Relaxed point defects in KCuPtSe5 (P21/m)

Each is one defect in a periodic cell, named by the atoms that it adds and removes. Nearby atoms may have rearranged, and its site needn't be the most stable one. Unless it was free, the lattice is the bulk crystal's, which may come from another functional.

One Cu vacancy (Cu5K6Pt6Se30, charge +1), relaxed in r2SCAN+rVV10:
47
Lattice="6.1344 7.2915 -0.0262 4.2515 0 8.6044 8.0172 -7.2915 -8.6568" pbc="T T T"
Cu 11.733 -1.875 -7.866
Se 12.593 0.103 -6.824
Se 8.619 -1.852 -5.221
K 8.635 -5.485 -4.672
K 5.53 -1.863 -3.962
K 11.665 -1.734 -3.982
Se 11.749 -5.417 -3.482
Se 11.645 1.83 -3.451
Se 13.779 -3.522 -2.034
Se 7.643 -0.089 -1.973
Se 7.584 -3.616 -1.915
Se 13.801 0.003 -1.872
Se 7.675 3.73 -1.93
Se 9.26 -1.907 -1.569
Se 3.205 -1.8 -1.504
Se 15.435 -1.719 -1.546
Se 11.048 -5.484 -1.215
Se 11.037 1.803 -1.172
Se 4.922 1.852 -1.169
Cu 8.539 1.794 -0.848
Pt 12.315 -3.703 -0.062
Pt 12.235 -0.05 -0.04
Pt 6.156 0.034 -0.025
Pt 6.124 3.668 -0.023
Pt 12.223 3.66 -0.035
Cu 9.905 -1.782 0.683
Cu 3.708 -1.903 0.791
Se 13.488 -1.854 1.101
Se 7.346 -1.814 1.105
Se 7.337 5.469 1.129
Se 15.253 1.82 1.213
Se 2.946 1.784 1.487
Se 9.056 1.794 1.451
Se 10.718 -3.755 1.796
Se 4.601 0.034 1.864
Se 10.738 0.049 1.906
Se 10.735 3.535 1.919
Se 4.613 3.554 1.92
Se 6.755 -1.846 3.394
Se 6.755 5.449 3.425
K 12.943 1.813 3.802
K 6.769 1.788 3.884
K 9.795 5.498 4.7
Se 9.795 1.846 5.149
Se 5.827 -0.027 6.695
Cu 6.643 1.936 7.82
Pt 4.271 0.006 8.583

One Cu vacancy (Cu5K6Pt6Se30, charge -1), relaxed in r2SCAN+rVV10:
47
Lattice="6.1344 7.2915 -0.0262 4.2515 0 8.6044 8.0172 -7.2915 -8.6568" pbc="T T T"
Cu 11.608 -1.825 -7.798
Se 12.541 0.103 -6.82
Se 8.667 -1.863 -5.186
K 8.587 -5.476 -4.695
K 5.604 -1.856 -3.899
K 11.719 -1.787 -3.92
Se 11.659 -5.515 -3.507
Se 11.618 1.829 -3.529
Se 13.828 -3.589 -1.961
Se 7.732 -3.606 -1.889
Se 7.715 -0.054 -1.929
Se 13.846 -0.045 -1.928
Se 7.727 3.725 -1.914
Se 9.303 -1.86 -1.498
Se 15.425 -1.779 -1.522
Se 3.211 -1.799 -1.441
Se 11.03 -5.479 -1.213
Se 4.975 1.832 -1.206
Se 11.143 1.824 -1.214
Cu 8.702 1.825 -0.936
Pt 12.265 -7.27 -0.058
Pt 12.262 -3.677 -0.065
Pt 6.165 -3.652 -0.01
Pt 6.145 0.006 -0.035
Pt 12.29 0.004 -0.037
Pt 6.144 3.648 -0.027
Cu 9.762 -1.833 0.817
Cu 3.596 -1.818 0.887
Se 7.317 -1.817 1.137
Se 13.43 -1.846 1.104
Se 7.294 5.482 1.143
Se 15.194 1.806 1.206
Se 2.931 1.811 1.41
Se 9.075 1.815 1.392
Se 10.655 -3.77 1.802
Se 10.704 3.573 1.845
Se 4.583 0.077 1.872
Se 10.702 0.057 1.852
Se 4.563 3.575 1.855
Se 6.797 -1.808 3.451
Se 6.773 5.481 3.453
K 12.878 1.794 3.77
K 6.71 1.841 3.87
K 9.815 5.474 4.691
Se 9.753 1.857 5.089
Se 5.805 -0.065 6.689
Cu 6.784 1.822 7.698

One Cu vacancy (Cu5K6Pt6Se30, charge -3), relaxed in r2SCAN+rVV10:
47
Lattice="6.1344 7.2915 -0.0262 4.2515 0 8.6044 8.0172 -7.2915 -8.6568" pbc="T T T"
Cu 11.653 -1.838 -7.877
Se 12.527 0.072 -6.829
Se 8.715 -1.852 -5.183
K 8.546 -5.521 -4.627
K 11.825 -2.026 -4.107
K 5.639 -1.766 -3.923
Se 11.616 -5.54 -3.517
Se 11.58 1.856 -3.518
Se 13.742 -0.072 -1.991
Se 7.901 3.768 -2.014
Se 7.698 -3.561 -1.902
Se 13.86 -3.618 -1.926
Se 7.645 0.01 -1.879
Se 15.394 -1.741 -1.569
Se 9.282 -1.811 -1.527
Se 3.318 -1.701 -1.485
Se 11.036 -5.498 -1.213
Se 11.116 1.832 -1.192
Se 4.972 1.953 -1.087
Cu 8.657 1.872 -0.87
Pt 12.256 -3.678 -0.075
Pt 6.149 -3.634 -0.003
Pt 12.277 0.005 -0.035
Pt 6.072 0.065 0.036
Pt 6.396 3.699 -0.035
Cu 3.694 -1.824 0.838
Cu 9.728 -1.816 0.792
Se 13.449 -1.854 1.088
Se 7.284 -1.783 1.14
Se 15.182 1.804 1.247
Se 7.394 5.514 1.153
Se 9.069 1.817 1.431
Se 2.441 1.302 1.523
Se 4.639 3.547 1.617
Se 10.639 -3.747 1.787
Se 10.709 0.034 1.868
Se 4.486 0.108 1.947
Se 10.711 3.569 1.873
Se 6.857 -1.882 3.466
Se 6.926 5.536 3.505
K 12.827 1.788 3.827
K 6.63 2.027 3.789
K 9.911 5.463 4.719
Se 9.666 1.789 5.11
Se 5.843 -0.036 6.679
Cu 6.819 1.847 7.82
Pt 10.37 7.278 8.552

One Pt vacancy (Cu6K6Pt5Se30, charge -2), loosely relaxed in r2SCAN+rVV10:
47
Lattice="6.1344 7.2915 -0.0262 4.2515 0 8.6044 8.0172 -7.2915 -8.6568" pbc="T T T"
Cu 11.54 -1.758 -7.684
Se 12.185 0.119 -6.484
Se 8.584 -1.932 -5.158
K 8.562 -5.57 -4.842
K 11.657 -1.932 -3.92
K 5.532 -1.817 -3.922
Se 11.678 -5.488 -3.582
Se 11.628 1.596 -3.493
Se 7.732 -0.07 -1.99
Se 7.716 -3.627 -1.91
Se 13.85 -3.611 -1.906
Se 13.805 -0.113 -1.902
Se 7.82 3.758 -1.845
Se 9.334 -1.845 -1.516
Se 3.397 -1.873 -1.359
Se 15.469 -1.818 -1.412
Se 11.24 -5.682 -1.244
Se 11.109 1.801 -1.182
Se 5.054 1.91 -1.214
Cu 8.892 -5.518 -1.129
Cu 8.677 1.789 -0.889
Pt 12.212 -3.742 -0.077
Pt 6.168 0.03 -0.088
Pt 6.136 -3.646 -0.031
Pt 12.236 -0.041 -0.002
Pt 6.192 3.741 -0.01
Cu 9.723 -1.794 0.804
Cu 9.515 5.516 1.042
Se 13.351 -1.915 1.131
Se 7.293 -1.805 1.101
Se 7.166 5.679 1.16
Se 2.935 1.814 1.328
Se 15.004 1.869 1.274
Se 9.066 1.84 1.432
Se 10.583 -3.764 1.756
Se 4.601 0.109 1.816
Se 4.555 3.607 1.82
Se 10.689 3.621 1.822
Se 10.671 0.065 1.901
Se 6.776 -1.602 3.412
Se 6.725 5.484 3.497
K 12.872 1.814 3.836
K 6.745 1.925 3.836
K 9.841 5.567 4.755
Se 9.819 1.927 5.075
Se 6.218 -0.123 6.401
Cu 6.867 1.756 7.601

One Pt vacancy (Cu6K6Pt5Se30, charge -4), relaxed in r2SCAN+rVV10:
47
Lattice="6.1344 7.2915 -0.0262 4.2515 0 8.6044 8.0172 -7.2915 -8.6568" pbc="T T T"
Cu 11.54 -1.746 -7.675
Se 11.994 0.147 -6.365
Se 8.633 -1.913 -5.178
K 8.425 -5.569 -4.918
K 5.584 -1.853 -3.986
K 11.722 -2.101 -3.841
Se 11.422 -5.562 -3.733
Se 11.589 1.442 -3.542
Se 7.711 -0.019 -2.004
Se 7.672 -3.62 -1.937
Se 13.969 -0.203 -1.904
Se 13.754 -3.622 -1.78
Se 7.873 3.761 -1.822
Se 9.319 -1.832 -1.558
Se 3.49 -1.887 -1.362
Se 16.032 -1.344 -1.383
Se 11.134 -5.684 -1.341
Se 11.163 1.74 -1.18
Se 5.038 1.967 -1.206
Cu 8.789 -5.478 -1.122
Cu 8.725 1.792 -0.867
Pt 11.98 -3.789 -0.135
Pt 6.167 0.076 -0.085
Pt 12.262 3.641 -0.058
Pt 12.332 -0.11 -0.029
Pt 6.216 3.774 -0.01
Cu 9.765 -1.819 0.729
Se 13.375 -2.044 1.042
Cu 9.542 5.518 1.045
Se 7.301 -1.785 1.072
Se 7.18 5.726 1.165
Se 2.983 1.83 1.34
Se 14.817 1.84 1.273
Se 9.09 1.79 1.46
Se 10.432 -3.796 1.783
Se 4.638 0.122 1.84
Se 4.596 3.649 1.834
Se 10.698 3.606 1.843
Se 10.74 0.002 1.886
Se 6.818 -1.619 3.406
Se 6.785 5.503 3.513
K 12.839 1.714 3.861
K 6.631 2.043 4.002
K 9.892 5.603 4.724
Se 9.784 1.983 5.07
Se 6.284 -0.12 6.478
Cu 6.829 1.789 7.643

One Pt vacancy (Cu6K6Pt5Se30, charge -1, atomic moments summing to 0.7 μB), relaxed in r2SCAN+rVV10:
47
Lattice="6.1344 7.2915 -0.0262 4.2515 0 8.6044 8.0172 -7.2915 -8.6568" pbc="T T T"
Cu 11.543 -1.796 -7.72
Se 12.43 0.075 -6.686
Se 8.603 -1.887 -5.171
K 8.564 -5.545 -4.819
K 11.683 -1.834 -3.973
K 5.545 -1.824 -3.911
Se 11.62 -5.421 -3.559
Se 11.63 1.758 -3.502
Se 7.723 -0.071 -1.962
Se 7.71 -3.591 -1.916
Se 13.841 -3.592 -1.926
Se 13.811 -0.084 -1.923
Se 7.768 3.768 -1.88
Se 9.348 -1.83 -1.496
Se 15.452 -1.814 -1.45
Se 3.279 -1.79 -1.402
Se 11.197 -5.605 -1.239
Se 11.098 1.817 -1.199
Se 5.031 1.879 -1.209
Cu 8.83 -5.483 -1.059
Cu 8.663 1.82 -0.916
Pt 12.237 -3.717 -0.066
Pt 6.16 0.018 -0.058
Pt 6.135 -3.648 -0.029
Pt 12.243 -0.021 -0.027
Pt 6.168 3.713 -0.018
Cu 9.742 -1.825 0.829
Cu 9.575 5.479 0.975
Se 13.372 -1.882 1.123
Se 7.306 -1.82 1.114
Se 7.208 5.602 1.153
Se 15.123 1.786 1.318
Se 2.952 1.809 1.365
Se 9.057 1.827 1.41
Se 10.635 -3.773 1.794
Se 4.593 0.08 1.839
Se 4.563 3.587 1.84
Se 10.694 3.588 1.832
Se 10.68 0.067 1.877
Se 6.775 -1.762 3.418
Se 6.783 5.416 3.473
K 12.859 1.82 3.827
K 6.722 1.828 3.887
K 9.838 5.539 4.734
Se 9.8 1.882 5.086
Se 5.972 -0.08 6.6
Cu 6.86 1.789 7.635

One Pt vacancy (Cu6K6Pt5Se30, charge -3, atomic moments summing to 0.7 μB), loosely relaxed in r2SCAN+rVV10:
47
Lattice="6.1344 7.2915 -0.0262 4.2515 0 8.6044 8.0172 -7.2915 -8.6568" pbc="T T T"
Cu 11.542 -1.72 -7.614
Se 12.062 0.176 -6.365
Se 8.607 -1.968 -5.188
K 8.483 -5.573 -4.87
K 5.551 -1.841 -3.967
K 11.693 -2.069 -3.875
Se 11.519 -5.568 -3.674
Se 11.602 1.429 -3.54
Se 7.708 -0.037 -2.004
Se 7.674 -3.616 -1.929
Se 13.827 -3.65 -1.903
Se 13.885 -0.157 -1.883
Se 7.858 3.756 -1.821
Se 9.306 -1.831 -1.564
Se 11.191 -5.688 -1.306
Se 3.461 -1.894 -1.339
Se 15.779 -1.543 -1.347
Se 11.126 1.762 -1.19
Se 5.052 1.956 -1.198
Cu 8.848 -5.479 -1.143
Cu 8.706 1.783 -0.873
Pt 12.149 -3.773 -0.133
Pt 6.164 0.057 -0.087
Pt 12.249 3.642 -0.064
Pt 12.262 -0.082 -0.013
Pt 6.216 3.773 0.004
Cu 9.74 -1.798 0.738
Se 13.367 -1.971 1.082
Se 7.29 -1.8 1.078
Cu 9.511 5.525 1.066
Se 7.159 5.733 1.171
Se 2.957 1.83 1.338
Se 14.93 1.893 1.25
Se 9.064 1.825 1.457
Se 10.542 -3.767 1.727
Se 4.616 0.122 1.827
Se 4.581 3.634 1.833
Se 10.687 3.617 1.836
Se 10.675 0.037 1.889
Se 6.798 -1.605 3.403
Se 6.749 5.503 3.512
K 12.855 1.742 3.828
K 6.686 1.976 3.916
K 9.871 5.591 4.781
Se 9.807 1.972 5.082
Se 6.292 -0.135 6.442
Cu 6.86 1.773 7.619

One Se vacancy (Cu6K6Pt6Se29, charge -2), loosely relaxed in r2SCAN+rVV10:
47
Lattice="6.1344 7.2915 -0.0262 4.2515 0 8.6044 8.0172 -7.2915 -8.6568" pbc="T T T"
Cu 11.657 -1.791 -7.802
Se 12.667 0.042 -6.673
Se 8.697 -1.788 -5.19
K 8.559 -5.19 -4.622
K 5.752 -1.856 -3.68
Se 11.597 1.893 -3.636
Se 11.607 -5.485 -3.468
K 11.479 -1.688 -3.507
Se 13.936 -0.02 -1.995
Se 13.827 -3.562 -1.941
Se 7.695 3.769 -1.901
Se 7.847 -0.092 -1.848
Se 8.225 -3.347 -1.5
Se 15.522 -1.846 -1.519
Se 3.214 -1.776 -1.43
Se 11.193 1.919 -1.305
Se 4.979 1.878 -1.24
Se 11.111 -5.509 -1.144
Cu 8.75 1.881 -1.072
Cu 14.774 1.772 -0.825
Pt 12.277 0.027 -0.168
Pt 6.118 0.041 -0.087
Pt 6.224 -3.604 -0.041
Pt 12.247 -3.621 -0.048
Pt 6.116 3.671 -0.006
Pt 6.175 7.274 0.045
Cu 9.618 -2.078 0.226
Cu 3.611 -1.848 0.89
Se 13.436 -1.779 1.086
Se 7.322 -1.741 1.091
Se 7.323 5.431 1.21
Se 9.077 1.811 1.266
Se 2.883 1.83 1.43
Se 10.518 -0.13 1.504
Se 15.25 1.759 1.47
Se 10.622 -3.652 1.791
Se 4.568 0.086 1.828
Se 10.762 3.527 1.785
Se 4.528 3.574 1.893
Se 6.897 -1.721 3.466
Se 6.758 5.403 3.516
K 6.672 1.781 3.822
K 12.682 1.613 3.892
K 9.883 5.516 4.617
Se 9.647 2.045 5.036
Se 5.83 -0.035 6.758
Cu 6.839 1.866 7.691

One Se vacancy (Cu6K6Pt6Se29, charge -4), loosely relaxed in r2SCAN+rVV10:
47
Lattice="6.1344 7.2915 -0.0262 4.2515 0 8.6044 8.0172 -7.2915 -8.6568" pbc="T T T"
Cu 11.611 -1.828 -7.809
Se 12.497 0.137 -6.744
Se 8.83 -1.847 -5.133
K 8.613 -5.466 -4.713
K 5.637 -1.756 -3.994
K 11.89 -1.64 -3.933
Se 11.604 1.781 -3.514
Se 7.653 -3.561 -1.965
Se 13.598 -3.535 -1.855
Se 7.688 -0.057 -1.931
Se 14.001 -0.067 -1.899
Se 7.847 3.714 -1.915
Se 3.714 -2.29 -1.51
Se 9.351 -1.833 -1.53
Se 15.991 -1.365 -1.541
Se 10.903 -5.335 -1.368
Se 11.16 1.711 -1.177
Se 4.926 1.845 -1.18
Cu 8.679 1.774 -0.856
Cu 14.728 1.913 -0.828
Pt 12.067 -7.131 -0.14
Pt 12.347 -0.111 -0.051
Pt 6.185 3.685 -0.079
Pt 11.98 -3.658 -0.033
Pt 6.131 -0.002 -0.027
Pt 12.325 3.578 -0.019
Cu 9.837 -1.881 0.752
Cu 3.567 -1.8 0.793
Se 7.278 5.633 0.949
Se 13.467 -1.996 1.057
Se 7.332 -1.83 1.116
Se 2.872 1.804 1.364
Se 9.1 1.77 1.447
Se 14.992 1.8 1.518
Se 4.609 3.591 1.83
Se 4.559 0.049 1.873
Se 10.779 -0.002 1.86
Se 10.712 3.555 1.858
Se 10.518 -3.767 1.997
Se 6.938 5.564 3.349
Se 6.856 -1.821 3.45
K 12.777 1.819 3.951
K 6.486 1.908 4.097
K 9.921 5.246 4.672
Se 9.637 1.778 5.09
Se 5.522 0.007 6.55
Cu 6.44 1.799 7.765

One Se vacancy (Cu6K6Pt6Se29, charge -1, atomic moments summing to 0.8 μB), loosely relaxed in r2SCAN+rVV10:
47
Lattice="6.1344 7.2915 -0.0262 4.2515 0 8.6044 8.0172 -7.2915 -8.6568" pbc="T T T"
Cu 11.669 -1.763 -7.782
Se 12.674 0.079 -6.675
Se 8.69 -1.767 -5.192
K 8.6 -5.193 -4.668
K 5.723 -1.87 -3.728
K 11.511 -1.717 -3.552
Se 11.65 1.885 -3.631
Se 11.643 -5.477 -3.469
Se 13.932 -0.002 -2.002
Se 13.863 -3.538 -1.935
Se 7.689 3.729 -1.909
Se 7.806 -0.129 -1.775
Se 8.21 -3.264 -1.5
Se 15.533 -1.799 -1.499
Se 3.196 -1.803 -1.432
Se 11.213 1.924 -1.312
Se 11.125 -5.482 -1.157
Se 4.968 1.838 -1.224
Cu 8.772 1.841 -1.085
Cu 14.772 1.82 -0.83
Pt 12.29 0.039 -0.166
Pt 12.275 -3.613 -0.051
Pt 6.223 -3.596 -0.033
Pt 6.099 0.026 -0.021
Pt 6.112 3.648 -0.017
Pt 6.164 7.28 0.03
Cu 9.584 -2.013 0.226
Cu 3.596 -1.846 0.891
Se 13.446 -1.763 1.092
Se 7.293 -1.759 1.169
Se 7.301 5.429 1.189
Se 9.07 1.811 1.266
Se 2.88 1.834 1.419
Se 10.531 -0.123 1.502
Se 15.26 1.8 1.465
Se 10.633 -3.621 1.765
Se 10.747 3.515 1.776
Se 4.53 0.084 1.869
Se 4.528 3.579 1.878
Se 6.844 -1.765 3.514
Se 6.72 5.419 3.488
K 12.757 1.671 3.841
K 6.697 1.783 3.829
K 9.833 5.454 4.626
Se 9.704 1.9 5.063
Se 5.802 -0.07 6.73
Cu 6.81 1.837 7.684

One interstitial K atom (Cu6K7Pt6Se30, charge +1), loosely relaxed in r2SCAN+rVV10:
49
Lattice="6.1344 7.2915 -0.0262 4.2515 0 8.6044 8.0172 -7.2915 -8.6568" pbc="T T T"
Cu 11.689 -1.763 -7.7
Se 12.738 0.09 -6.658
Se 8.706 -1.424 -5.157
K 8.653 -4.524 -4.653
K 5.536 -1.893 -3.892
K 11.747 -1.584 -3.851
Se 11.746 1.883 -3.551
Se 11.74 -5.079 -3.393
Se 13.986 0.009 -1.959
Se 7.745 3.613 -1.975
Se 13.899 -3.458 -1.907
Se 7.721 -0.131 -1.918
Se 7.792 -3.565 -1.769
Se 3.11 -1.831 -1.519
Se 9.394 -1.798 -1.367
Se 15.599 -1.747 -1.439
Se 4.934 1.687 -1.351
Se 11.165 1.857 -1.258
Se 11.195 -5.379 -1.102
Cu 8.731 1.759 -0.99
Cu 14.902 1.833 -0.803
Pt 6.067 3.524 -0.189
Pt 6.092 -0.045 -0.064
Pt 12.36 0.072 -0.089
Pt 6.139 -3.623 0.008
Pt 12.364 -3.557 0.043
Pt 6.136 7.247 0.003
Cu 9.622 5.413 0.778
Cu 9.669 -1.747 0.966
Se 7.213 5.281 1.067
Se 7.255 -1.799 1.208
Se 13.519 -1.689 1.153
Se 2.773 1.787 1.185
Se 9.061 1.782 1.322
Se 15.346 1.818 1.499
Se 4.426 0.045 1.741
Se 4.478 3.45 1.72
Se 10.775 0.132 1.81
Se 10.635 3.567 1.787
Se 10.729 -3.615 1.862
Se 6.599 4.804 3.341
Se 6.645 -1.813 3.492
K 6.653 1.536 3.764
K 12.907 1.946 3.81
K 1.994 0.055 3.862
K 9.733 4.686 4.72
Se 9.774 1.487 4.969
Se 5.671 -0.149 6.631
Cu 6.786 1.776 7.423

One interstitial Cu atom (Cu7K6Pt6Se30, charge +1), loosely relaxed in r2SCAN+rVV10:
49
Lattice="6.1344 7.2915 -0.0262 4.2515 0 8.6044 8.0172 -7.2915 -8.6568" pbc="T T T"
Cu 11.601 -1.826 -7.813
Se 12.608 0.08 -6.876
Se 8.678 -1.78 -5.225
K 8.351 -5.049 -4.734
K 5.547 -1.848 -3.983
K 11.755 -1.749 -4
Se 11.572 -5.373 -3.693
Se 11.555 1.796 -3.514
Se 13.9 -3.604 -1.975
Se 13.788 -0.081 -1.991
Se 7.66 -3.572 -1.894
Se 7.644 -0.09 -1.923
Se 7.761 3.654 -1.8
Se 3.242 -1.843 -1.481
Se 9.3 -1.82 -1.508
Se 15.455 -1.801 -1.539
Se 11.086 -5.518 -1.325
Se 11.084 1.795 -1.2
Se 4.971 1.807 -1.103
Cu 14.802 1.798 -1.021
Cu 8.681 1.727 -0.873
Pt 12.264 -3.687 -0.146
Pt 12.255 -0.032 -0.069
Pt 6.117 -0.049 0.006
Pt 12.243 3.619 -0.029
Pt 6.151 3.641 0.063
Cu 3.699 -1.81 0.805
Cu 9.707 -1.788 0.803
Se 7.294 -1.861 1.147
Se 13.415 -1.867 1.064
Se 7.36 5.53 1.1
Se 15.182 1.781 1.291
Se 9.067 1.771 1.445
Se 2.913 1.793 1.493
Se 10.648 -3.727 1.701
Se 10.723 0.038 1.864
Se 10.67 3.543 1.854
Se 4.533 3.601 1.9
Se 4.619 0.015 1.999
Se 6.713 -1.746 3.439
Se 7.097 5.92 3.483
Cu 2.566 0.282 3.652
K 12.807 1.797 3.841
K 6.718 1.798 3.864
K 9.917 4.99 4.856
Se 9.699 1.72 5.186
Se 5.861 -0.095 6.642
Cu 6.776 1.779 7.747
Pt 4.276 -0.002 8.514

One interstitial Cu atom (Cu7K6Pt6Se30, charge -1), loosely relaxed in r2SCAN+rVV10:
49
Lattice="6.1344 7.2915 -0.0262 4.2515 0 8.6044 8.0172 -7.2915 -8.6568" pbc="T T T"
Cu 11.665 -1.844 -7.872
Se 12.572 0.058 -6.851
Se 8.735 -1.74 -5.214
K 8.295 -4.982 -4.744
K 11.837 -1.941 -4.121
K 5.601 -1.79 -3.988
Se 11.434 -5.488 -3.727
Se 11.525 1.803 -3.513
Se 13.768 -0.075 -2.007
Se 7.956 3.697 -1.957
Se 7.677 -3.559 -1.88
Se 13.901 -3.647 -1.937
Se 7.601 -0.032 -1.938
Se 15.443 -1.796 -1.565
Se 9.3 -1.769 -1.545
Se 3.33 -1.732 -1.515
Se 11.09 -5.534 -1.302
Se 11.08 1.806 -1.187
Cu 14.81 1.793 -1.001
Se 4.975 1.949 -1.033
Cu 8.632 1.768 -0.828
Pt 12.256 -3.682 -0.129
Pt 12.266 -0.022 -0.065
Pt 6.094 0.055 0.033
Pt 6.417 3.726 -0.012
Pt 12.239 3.657 -0.035
Cu 3.751 -1.81 0.781
Cu 9.688 -1.745 0.768
Se 13.451 -1.874 1.06
Se 7.276 -1.798 1.134
Se 7.441 5.55 1.112
Se 15.175 1.802 1.333
Se 9.062 1.792 1.46
Se 10.617 -3.674 1.695
Se 2.554 1.397 1.655
Se 4.734 3.628 1.718
Se 10.727 0.047 1.866
Se 10.684 3.562 1.863
Se 4.56 0.078 1.969
Se 6.829 -1.862 3.451
Se 7.067 5.63 3.547
Cu 2.285 0.164 3.763
K 6.627 1.87 3.828
K 12.776 1.809 3.86
K 9.991 5.024 4.857
Se 9.63 1.699 5.181
Se 5.858 -0.059 6.669
Cu 6.798 1.78 7.857
Pt 10.381 7.261 8.518

One interstitial Cu atom (Cu7K6Pt6Se30, charge -3), loosely relaxed in r2SCAN+rVV10:
49
Lattice="6.1344 7.2915 -0.0262 4.2515 0 8.6044 8.0172 -7.2915 -8.6568" pbc="T T T"
Cu 11.713 -1.879 -8.11
Se 12.533 -0.034 -6.835
Se 8.823 -1.69 -5.279
K 8.261 -4.95 -4.769
K 11.904 -2.02 -4.079
K 5.669 -1.767 -4.008
Se 11.301 -5.497 -3.702
Se 11.467 1.91 -3.522
Se 13.835 -0.051 -2.108
Se 8.014 3.668 -1.985
Se 7.694 -3.533 -1.887
Se 7.594 0.002 -1.934
Se 13.728 -3.61 -1.756
Se 15.862 -1.291 -1.791
Se 3.347 -1.722 -1.553
Se 9.32 -1.748 -1.556
Se 10.96 -5.597 -1.243
Se 11.106 1.793 -1.183
Se 4.94 1.977 -1.031
Cu 14.656 1.807 -0.868
Cu 8.616 1.775 -0.756
Pt 12.333 -0.077 -0.151
Pt 11.981 -3.755 -0.096
Pt 6.445 3.707 -0.068
Pt 6.126 -3.635 -0.005
Pt 6.08 0.069 0.036
Pt 6.156 7.271 -0.038
Cu 3.785 -1.819 0.748
Cu 9.755 -1.775 0.727
Se 13.466 -2.005 0.898
Se 7.298 -1.777 1.125
Se 7.463 5.519 1.101
Se 15.085 1.69 1.439
Se 9.104 1.741 1.505
Se 4.708 3.607 1.604
Se 2.552 1.354 1.708
Se 10.435 -3.714 1.834
Se 10.846 -0.012 1.838
Se 10.705 3.543 1.865
Se 4.583 0.058 1.993
Se 6.895 -1.858 3.457
Se 7.145 5.49 3.557
Cu 2.223 0.113 3.804
K 12.74 1.754 3.889
K 6.521 2.019 3.953
K 10.087 5.026 4.822
Se 9.586 1.676 5.149
Se 5.913 0.022 6.731
Cu 6.72 1.883 7.964

One interstitial Cu atom (Cu7K6Pt6Se30, charge -2, atomic moments summing to 0.7 μB), loosely relaxed in r2SCAN+rVV10:
49
Lattice="6.1344 7.2915 -0.0262 4.2515 0 8.6044 8.0172 -7.2915 -8.6568" pbc="T T T"
Cu 11.717 -1.811 -7.93
Se 12.598 0.06 -6.798
Se 8.787 -1.738 -5.261
K 8.266 -4.971 -4.738
K 11.873 -2.001 -4.096
K 5.634 -1.781 -4.004
Se 11.333 -5.534 -3.715
Se 11.478 1.855 -3.521
Se 13.809 -0.058 -2.032
Se 7.585 -0.006 -1.95
Se 7.983 3.682 -1.989
Se 13.812 -3.694 -1.934
Se 7.68 -3.545 -1.89
Se 9.299 -1.75 -1.575
Se 15.657 -1.535 -1.629
Se 3.345 -1.742 -1.533
Se 11.044 -5.563 -1.264
Se 11.082 1.802 -1.187
Se 4.941 1.964 -1.029
Cu 14.736 1.817 -0.914
Cu 8.607 1.778 -0.792
Pt 12.171 -3.711 -0.132
Pt 12.289 -0.038 -0.098
Pt 6.425 3.713 -0.056
Pt 6.15 7.26 -0.052
Pt 6.088 0.067 0.029
Pt 12.248 3.657 -0.039
Cu 9.72 -1.741 0.716
Cu 3.764 -1.823 0.768
Se 13.484 -1.904 0.988
Se 7.285 -1.79 1.123
Se 7.452 5.518 1.105
Se 15.173 1.785 1.396
Se 9.074 1.776 1.482
Se 4.718 3.611 1.648
Se 10.578 -3.653 1.741
Se 2.562 1.365 1.703
Se 10.761 0.031 1.852
Se 10.699 3.553 1.867
Se 4.582 0.057 1.977
Se 6.865 -1.879 3.448
Se 7.082 5.526 3.543
Cu 2.205 0.111 3.787
K 12.753 1.778 3.858
K 6.562 1.93 3.881
K 10.031 5.05 4.855
Se 9.601 1.688 5.167
Se 5.888 -0.041 6.706
Cu 6.737 1.822 7.926

One interstitial Pt atom (Cu6K6Pt7Se30, charge +2), loosely relaxed in r2SCAN+rVV10:
49
Lattice="6.1344 7.2915 -0.0262 4.2515 0 8.6044 8.0172 -7.2915 -8.6568" pbc="T T T"
Cu 11.557 -1.793 -7.893
Se 12.534 0.076 -6.862
Se 8.568 -1.911 -5.315
K 8.56 -5.328 -4.761
K 5.542 -1.882 -3.923
K 11.362 -1.22 -3.929
Se 11.763 -5.527 -3.733
Se 11.633 1.962 -3.584
Se 13.976 -3.676 -2.024
Se 13.811 -0.067 -2.027
Se 7.694 -3.574 -1.941
Se 7.672 -0.119 -1.915
Se 7.635 3.688 -1.807
Se 15.485 -1.785 -1.624
Se 9.314 -1.842 -1.457
Se 11.173 -5.513 -1.353
Se 3.188 -1.894 -1.338
Se 11.091 1.832 -1.285
Cu 8.753 -5.479 -1.095
Se 5.004 1.773 -1.114
Cu 8.701 1.773 -0.993
Pt 12.28 -3.652 -0.237
Pt 12.246 -0.004 -0.134
Pt 12.258 3.605 -0.077
Pt 6.143 -0.068 0.021
Pt 6.131 7.257 -0.042
Pt 6.119 3.581 0.123
Cu 9.699 -1.845 0.861
Se 13.39 -1.843 1.003
Cu 9.653 5.412 0.955
Se 7.296 -1.916 1.156
Se 15.202 1.821 1.209
Se 7.223 5.444 1.239
Se 9.061 1.768 1.332
Se 2.911 1.709 1.522
Se 10.753 -3.763 1.684
Se 10.703 0.048 1.792
Se 10.685 3.496 1.815
Se 4.586 -0.011 1.92
Se 4.427 3.595 1.914
Se 6.747 -2.051 3.453
Se 6.629 5.464 3.62
K 7.032 1.126 3.815
K 12.837 1.782 3.789
Pt 5.195 3.607 4.272
K 9.824 5.263 4.641
Se 9.817 1.846 5.201
Se 5.859 -0.144 6.75
Cu 6.846 1.715 7.79
